Relaxed point defects in Sn7GeO16 (Immm)

Each is one defect in a periodic cell, named by the atoms that it adds and removes. Nearby atoms may have rearranged, and its site needn't be the most stable one. Unless it was free, the lattice is the bulk crystal's, which may come from another functional.

Cr in place of one Sn atom (CrGe5O80Sn34, charge +2, atomic moments summing to 1.8 μB), loosely relaxed in HSE06:
120
Lattice="-10.0071 -3.3416 6.3163 -10.0071 -3.3416 -6.3163 3.3357 -10.0247 6.3163" pbc="T T T"
O -10.007 -4.561 -4.882
O -11.298 -6.624 -3.168
O -8.728 -6.622 -3.166
O -7.985 -3.342 -3.183
Sn -10.007 -3.342 -3.134
O -6.686 -7.986 -1.615
Sn -10.016 -6.675 -1.563
O -13.358 -5.38 -1.6
O -6.674 -5.386 -1.601
Sn -6.671 -3.346 -1.565
O -10.01 -8.77 -1.466
O -10.009 -4.587 -1.472
O -3.312 -2.08 -1.449
O -11.974 -10.03 -0.002
Ge -10.004 -10.016 -0.001
O -8.038 -10.005 -0.001
O -5.303 -10.004 -0.002
O -18.146 -6.684 -0.002
O -15.422 -6.689 -0.001
Sn -13.361 -6.68 -0.002
O -11.325 -6.675 -0.002
O -8.706 -6.677 -0.002
Sn -6.677 -6.695 -0.001
O -4.647 -6.693 -0.002
Ge -10.006 -3.342 -0.002
O -8.038 -3.341 -0.002
O -5.302 -3.336 -0.002
Ge -3.337 -3.345 -0.002
O -6.67 -12.147 1.433
O -9.978 -11.282 1.444
O -16.706 -8.768 1.444
O -3.313 -2.079 1.445
Sn -6.669 -10.034 1.545
O -10.01 -8.77 1.463
O -3.326 -8.78 1.459
O -10.009 -4.587 1.469
O -3.343 -4.586 1.459
Sn -0.002 -3.331 1.546
Sn -9.971 -13.364 1.554
O -13.34 -12.076 1.6
Sn -13.342 -10.025 1.562
O -13.345 -7.974 1.6
O -6.687 -7.986 1.612
Sn -16.713 -6.686 1.554
Sn -10.015 -6.675 1.56
Sn -3.335 -6.683 1.556
O -13.357 -5.38 1.597
O -6.674 -5.385 1.597
Sn -6.671 -3.346 1.561
O -11.279 -13.367 3.137
O -8.692 -13.366 3.133
O -5.379 -10.084 3.147
Sn -16.682 -10.018 3.101
Sn -10.002 -10.032 3.1
Sn -3.324 -10.033 3.101
O -15.405 -6.682 3.137
O -4.628 -6.681 3.147
O -2.042 -6.686 3.147
Sn -10.006 -3.342 3.131
Sn -3.346 -3.334 3.101
Sn -13.33 -13.374 3.212
O -7.949 -10.087 3.15
O -14.635 -10.022 3.166
O -12.049 -10.027 3.167
O -1.272 -10.026 3.176
Sn -13.353 -6.675 3.212
Sn -6.675 -6.676 3.212
Sn 0.005 -6.69 3.213
O -11.297 -6.624 3.165
O -8.728 -6.621 3.163
O -7.985 -3.341 3.18
O -5.398 -3.34 3.176
O -10.003 -11.322 4.716
O -3.319 -11.328 4.716
O -9.99 -8.722 4.701
O -3.332 -8.734 4.713
O -3.337 -4.633 4.713
Sn -16.676 -13.376 4.769
Sn -10.006 -13.362 4.752
O -6.668 -12.122 4.844
Sn -13.342 -10.025 4.758
Sn -6.662 -10.033 4.753
Sn 0.036 -10.023 4.759
Sn -10.008 -6.673 4.768
Sn -3.335 -6.683 4.751
Sn -6.705 -3.344 4.759
O -13.364 -14.629 4.868
O -13.334 -12.122 4.854
O -13.35 -7.928 4.855
O -6.667 -7.938 4.851
O 0.029 -7.94 4.869
O -6.699 -5.426 4.868
O -10.007 -4.561 4.879
Ge -13.339 -13.363 6.315
O -11.374 -13.372 6.315
O -8.639 -13.367 6.315
O -12.03 -10.015 6.315
Sn -10 -10.012 6.315
O -7.971 -10.031 6.314
O -5.352 -10.033 6.315
Sn -3.315 -10.028 6.314
O -1.255 -10.019 6.315
O 1.47 -10.025 6.315
O -11.374 -6.704 6.315
O -8.64 -6.703 6.315
Ge -6.673 -6.692 6.314
O -4.703 -6.678 6.315
Cr -10.007 -3.341 6.315
O -13.364 -14.629 7.762
O -6.668 -12.122 7.785
O -6.667 -7.938 7.779
Sn -10.006 -13.362 7.878
O -10.003 -11.322 7.914
O -3.319 -11.327 7.913
Sn -6.662 -10.033 7.876
O -9.991 -8.722 7.928
O -8.692 -13.366 9.497
O -7.949 -10.087 9.479
O -5.38 -10.084 9.482
O -6.669 -12.147 11.195

Cr in place of one Sn atom (CrGe5O80Sn34, charge +1, atomic moments summing to 0.9 μB), relaxed in HSE06:
120
Lattice="-10.0071 -3.3416 6.3163 -10.0071 -3.3416 -6.3163 3.3357 -10.0247 6.3163" pbc="T T T"
O -10.006 -4.559 -4.883
O -11.295 -6.623 -3.169
O -8.727 -6.619 -3.167
O -7.983 -3.342 -3.183
O -6.685 -7.982 -1.615
Sn -10.013 -6.672 -1.562
O -13.357 -5.38 -1.601
O -6.672 -5.385 -1.602
Sn -6.67 -3.345 -1.559
O -10.008 -8.767 -1.467
O -10.007 -4.585 -1.473
O -3.31 -2.077 -1.449
O -11.973 -10.027 -0.001
Ge -10.003 -10.012 -0.001
O -8.036 -10.004 0
O -5.302 -10.001 -0.001
O -18.143 -6.681 -0.001
O -15.418 -6.687 0
Sn -13.357 -6.678 -0.001
O -11.322 -6.673 -0.001
O -8.705 -6.675 -0.001
Sn -6.676 -6.692 -0.001
O -4.645 -6.692 -0.001
Ge -10.005 -3.34 -0.001
O -8.036 -3.338 -0.001
O -5.301 -3.334 -0.001
Ge -3.338 -3.344 -0.001
O -6.668 -12.145 1.438
O -9.977 -11.281 1.446
O -16.704 -8.765 1.446
O -3.311 -2.077 1.447
Sn -6.668 -10.032 1.544
O -10.008 -8.767 1.465
O -3.325 -8.778 1.461
O -10.007 -4.584 1.473
O -3.342 -4.585 1.461
Sn 0 -3.332 1.545
Sn -9.971 -13.362 1.555
O -13.338 -12.075 1.601
Sn -13.34 -10.023 1.56
O -13.343 -7.971 1.602
O -6.686 -7.983 1.613
Sn -16.711 -6.684 1.555
Sn -10.013 -6.671 1.561
Sn -3.334 -6.681 1.558
O -13.356 -5.38 1.6
O -6.672 -5.385 1.6
Sn -6.67 -3.345 1.557
O -11.276 -13.366 3.14
O -8.691 -13.366 3.133
O -7.947 -10.086 3.15
O -5.379 -10.08 3.147
Sn -16.681 -10.015 3.101
Sn -10.001 -10.031 3.1
Sn -3.322 -10.031 3.102
O -15.405 -6.68 3.139
O -4.626 -6.681 3.149
O -2.041 -6.684 3.148
Sn -3.345 -3.332 3.101
Sn -13.329 -13.372 3.213
Sn -6.67 -13.363 3.186
O -14.633 -10.022 3.166
O -12.049 -10.026 3.166
O -1.269 -10.025 3.175
Sn -13.352 -6.674 3.214
Sn -6.673 -6.674 3.214
Sn 0.005 -6.688 3.215
O -11.295 -6.623 3.168
O -8.728 -6.619 3.166
O -7.983 -3.341 3.181
O -5.398 -3.338 3.176
O -10.001 -11.321 4.715
O -3.318 -11.325 4.715
O -9.988 -8.723 4.701
O -3.33 -8.733 4.713
O -3.336 -4.63 4.713
Sn -16.675 -13.373 4.771
Sn -10.003 -13.361 4.757
O -6.667 -12.119 4.843
Sn -13.341 -10.023 4.758
Sn -6.662 -10.033 4.753
Sn 0.035 -10.021 4.76
Sn -10.007 -6.674 4.772
Sn -3.333 -6.681 4.754
Sn -6.703 -3.342 4.761
O -13.363 -14.627 4.867
O -13.332 -12.12 4.854
O -13.349 -7.926 4.854
O -6.667 -7.937 4.85
O 0.03 -7.94 4.869
O -6.697 -5.424 4.868
O -10.006 -4.558 4.883
Ge -13.337 -13.361 6.316
O -11.372 -13.37 6.315
O -8.638 -13.366 6.316
O -12.029 -10.012 6.315
Sn -9.999 -10.014 6.316
O -7.97 -10.028 6.315
O -5.352 -10.03 6.315
Sn -3.316 -10.028 6.315
O -1.255 -10.018 6.316
O 1.471 -10.022 6.315
Cr 3.336 -10.023 6.315
O -11.372 -6.703 6.316
O -8.639 -6.701 6.316
Ge -6.671 -6.691 6.315
O -4.701 -6.677 6.315
O -13.363 -14.627 7.764
O -6.667 -12.119 7.788
O -6.667 -7.937 7.782
Sn -10.003 -13.361 7.874
O -10.001 -11.321 7.917
O -3.318 -11.325 7.916
Sn -6.662 -10.032 7.877
O -9.989 -8.723 7.929
Sn -6.669 -13.362 9.446
O -8.691 -13.366 9.498
O -7.947 -10.085 9.481
O -5.379 -10.081 9.483
O -6.668 -12.144 11.191

Cr in place of one Sn atom (CrGe5O80Sn34, atomic moments summing to 1.8 μB), loosely relaxed in HSE06:
120
Lattice="-10.0071 -3.3416 6.3163 -10.0071 -3.3416 -6.3163 3.3357 -10.0247 6.3163" pbc="T T T"
O -10.016 -4.588 -4.821
O -11.311 -6.647 -3.158
O -8.73 -6.647 -3.155
O -7.978 -3.347 -3.169
O -6.685 -7.999 -1.613
Sn -10.024 -6.669 -1.561
O -13.366 -5.379 -1.601
O -6.674 -5.397 -1.6
Sn -6.673 -3.352 -1.561
O -10.018 -8.764 -1.464
O -10.016 -4.585 -1.473
O -3.327 -2.084 -1.454
O -11.981 -10.026 -0.001
Ge -10.003 -10.014 -0.002
O -8.041 -10 -0.002
O -5.305 -10 -0.002
O -18.122 -6.686 -0.002
O -15.421 -6.692 -0.002
Sn -13.374 -6.674 -0.002
O -11.336 -6.674 -0.001
O -8.712 -6.68 -0.001
Sn -6.681 -6.709 -0.002
O -4.651 -6.698 -0.002
O -8.038 -3.346 -0.002
O -5.307 -3.342 -0.001
Ge -3.339 -3.345 -0.002
Sn -9.963 -13.362 1.546
O -6.674 -12.12 1.496
O -9.99 -11.272 1.451
O -16.705 -8.777 1.45
O -10.018 -8.764 1.461
O -3.329 -8.777 1.462
Sn -16.733 -6.688 1.544
O -10.016 -4.585 1.47
O -3.353 -4.59 1.462
O -3.327 -2.084 1.45
O -13.342 -12.074 1.598
Sn -6.671 -10.06 1.552
Sn -13.348 -10.026 1.56
O -13.353 -7.975 1.598
O -6.685 -7.999 1.61
Sn -10.024 -6.669 1.559
Sn -3.341 -6.684 1.556
O -13.366 -5.379 1.598
O -6.673 -5.397 1.596
Sn -6.673 -3.352 1.559
Sn -0.009 -3.306 1.552
O -11.283 -13.362 3.132
O -8.711 -13.363 3.148
Sn -16.687 -10.031 3.102
Sn -10.008 -10.019 3.103
Sn -3.325 -10.033 3.103
O -15.413 -6.687 3.132
O -4.631 -6.686 3.148
O -2.05 -6.68 3.148
Sn -3.358 -3.333 3.104
Sn -13.332 -13.375 3.21
Sn -6.676 -13.366 3.169
O -7.958 -10.061 3.162
O -5.378 -10.061 3.159
O -14.639 -10.027 3.165
O -12.056 -10.021 3.165
O -1.276 -10.02 3.181
Sn -13.365 -6.675 3.21
Sn -6.68 -6.688 3.212
Sn -0.001 -6.678 3.211
O -11.311 -6.647 3.155
O -8.729 -6.647 3.151
O -7.978 -3.346 3.166
O -5.406 -3.346 3.181
O -10.014 -11.311 4.717
O -3.323 -11.329 4.715
O -10.003 -8.708 4.703
O -3.335 -8.733 4.716
O -3.345 -4.634 4.716
Sn -16.678 -13.402 4.76
Sn -10.016 -13.356 4.756
O -6.673 -12.123 4.843
Sn -13.347 -10.025 4.757
Sn -6.664 -10.039 4.757
Sn 0.044 -10.02 4.767
Sn -3.341 -6.684 4.755
Sn -10.016 -6.648 4.76
O -10.015 -4.588 4.818
Sn -6.726 -3.346 4.767
O -13.361 -14.624 4.863
O -13.335 -12.118 4.851
O -13.361 -7.932 4.851
O -6.67 -7.944 4.853
O 0.017 -7.931 4.862
O -6.698 -5.435 4.863
Ge -13.35 -13.363 6.314
O -11.382 -13.366 6.315
O -8.65 -13.362 6.314
Ge -6.676 -13.366 6.315
O -12.038 -10.01 6.315
Sn -10.007 -10 6.314
O -7.978 -10.029 6.315
O -5.352 -10.034 6.315
Sn -3.316 -10.034 6.316
O -1.267 -10.016 6.314
O 1.432 -10.022 6.315
Cr 3.33 -10.025 6.314
O -11.384 -6.708 6.314
O -8.647 -6.708 6.314
Ge -6.685 -6.694 6.315
O -4.708 -6.681 6.315
O -13.362 -14.624 7.767
O -6.673 -12.123 7.786
O -6.671 -7.944 7.777
Sn -10.016 -13.356 7.873
O -10.014 -11.311 7.913
O -3.322 -11.33 7.915
Sn -6.663 -10.039 7.873
O -10.004 -8.709 7.926
O -8.711 -13.362 9.481
Sn -6.676 -13.366 9.46
O -7.958 -10.061 9.467
O -5.377 -10.062 9.471
O -6.674 -12.121 11.134

Cr in place of one Sn atom (CrGe5O80Sn34, charge -1, atomic moments summing to 2.7 μB), loosely relaxed in HSE06:
120
Lattice="-10.0071 -3.3416 6.3163 -10.0071 -3.3416 -6.3163 3.3357 -10.0247 6.3163" pbc="T T T"
O -10.017 -4.612 -4.762
O -7.967 -3.351 -3.161
O -11.315 -6.668 -3.149
O -8.725 -6.672 -3.145
O -6.678 -8.009 -1.611
Sn -10.023 -6.666 -1.56
O -13.359 -5.377 -1.603
O -6.669 -5.405 -1.599
Sn -6.672 -3.356 -1.563
O -10.019 -8.758 -1.46
O -10.017 -4.586 -1.468
O -3.344 -2.093 -1.459
O -11.982 -10.022 -0.001
Ge -9.999 -10.015 -0.002
O -8.041 -9.996 -0.002
O -5.301 -9.999 -0.001
O -18.04 -6.686 -0.002
O -15.393 -6.694 -0.002
Sn -13.369 -6.672 -0.001
O -11.334 -6.672 -0.001
O -8.709 -6.68 -0.001
Sn -6.679 -6.719 -0.002
O -4.649 -6.701 -0.002
O -8.036 -3.35 -0.002
O -5.309 -3.349 -0.001
Ge -3.337 -3.343 -0.002
Sn -9.965 -13.359 1.538
O -10.005 -11.26 1.457
O -16.69 -8.789 1.457
O -10.019 -8.758 1.457
O -3.326 -8.771 1.462
Sn -16.732 -6.69 1.537
O -10.017 -4.586 1.465
O -3.356 -4.595 1.462
O -3.344 -2.094 1.455
O -13.348 -12.071 1.597
O -6.673 -12.096 1.554
Sn -6.67 -10.076 1.559
Sn -13.348 -10.025 1.558
O -13.347 -7.978 1.597
O -6.678 -8.008 1.608
Sn -10.023 -6.666 1.558
Sn -3.341 -6.684 1.557
O -13.36 -5.376 1.599
O -6.669 -5.405 1.595
Sn -6.672 -3.356 1.561
Sn -0.01 -3.29 1.557
O -11.287 -13.357 3.13
Sn -16.686 -10.041 3.103
Sn -10.009 -10.009 3.103
Sn -3.324 -10.031 3.105
O -15.41 -6.693 3.13
O -11.316 -6.668 3.146
O -8.724 -6.671 3.142
O -4.63 -6.689 3.148
O -2.051 -6.677 3.148
Sn -3.358 -3.335 3.105
Sn -13.331 -13.372 3.208
O -8.721 -13.358 3.155
Sn -6.676 -13.366 3.166
O -14.637 -10.03 3.166
O -12.058 -10.018 3.165
O -7.963 -10.037 3.171
O -5.373 -10.04 3.168
O -1.28 -10.015 3.183
Sn -13.365 -6.677 3.208
Sn -6.679 -6.699 3.211
Sn -0.002 -6.668 3.21
O -7.967 -3.35 3.158
O -5.402 -3.351 3.183
O -10.019 -11.303 4.718
O -3.329 -11.332 4.714
O -10.011 -8.699 4.705
O -3.341 -8.73 4.716
O -3.339 -4.637 4.716
Sn -16.677 -13.418 4.754
Sn -10.018 -13.352 4.753
O -6.673 -12.122 4.848
Sn -13.348 -10.025 4.756
Sn -6.665 -10.042 4.757
Sn 0.042 -10.018 4.775
Sn -3.341 -6.684 4.756
Sn -10.017 -6.632 4.755
O -10.016 -4.612 4.759
Sn -6.725 -3.349 4.775
O -13.344 -14.615 4.858
O -13.333 -12.113 4.851
O -6.669 -7.95 4.856
O -13.363 -7.937 4.851
O 0.002 -7.919 4.857
O -6.682 -5.447 4.856
Ge -13.352 -13.365 6.314
O -11.38 -13.36 6.315
O -8.653 -13.358 6.315
Ge -6.677 -13.366 6.315
O -12.039 -10.007 6.315
Sn -10.009 -9.989 6.314
O -7.98 -10.028 6.315
O -5.354 -10.036 6.315
Sn -3.321 -10.036 6.315
O -1.296 -10.014 6.315
O 1.35 -10.022 6.315
Cr 3.331 -10.025 6.314
O -11.388 -6.71 6.314
O -8.646 -6.712 6.315
Ge -6.688 -6.693 6.315
O -4.706 -6.685 6.315
O -13.345 -14.614 7.772
O -6.673 -12.122 7.781
O -6.669 -7.95 7.773
Sn -10.017 -13.352 7.877
O -10.019 -11.303 7.911
O -3.328 -11.332 7.916
Sn -6.664 -10.042 7.873
O -10.011 -8.7 7.924
O -8.721 -13.357 9.474
Sn -6.676 -13.366 9.464
O -7.964 -10.037 9.458
O -5.373 -10.04 9.461
O -6.673 -12.096 11.075
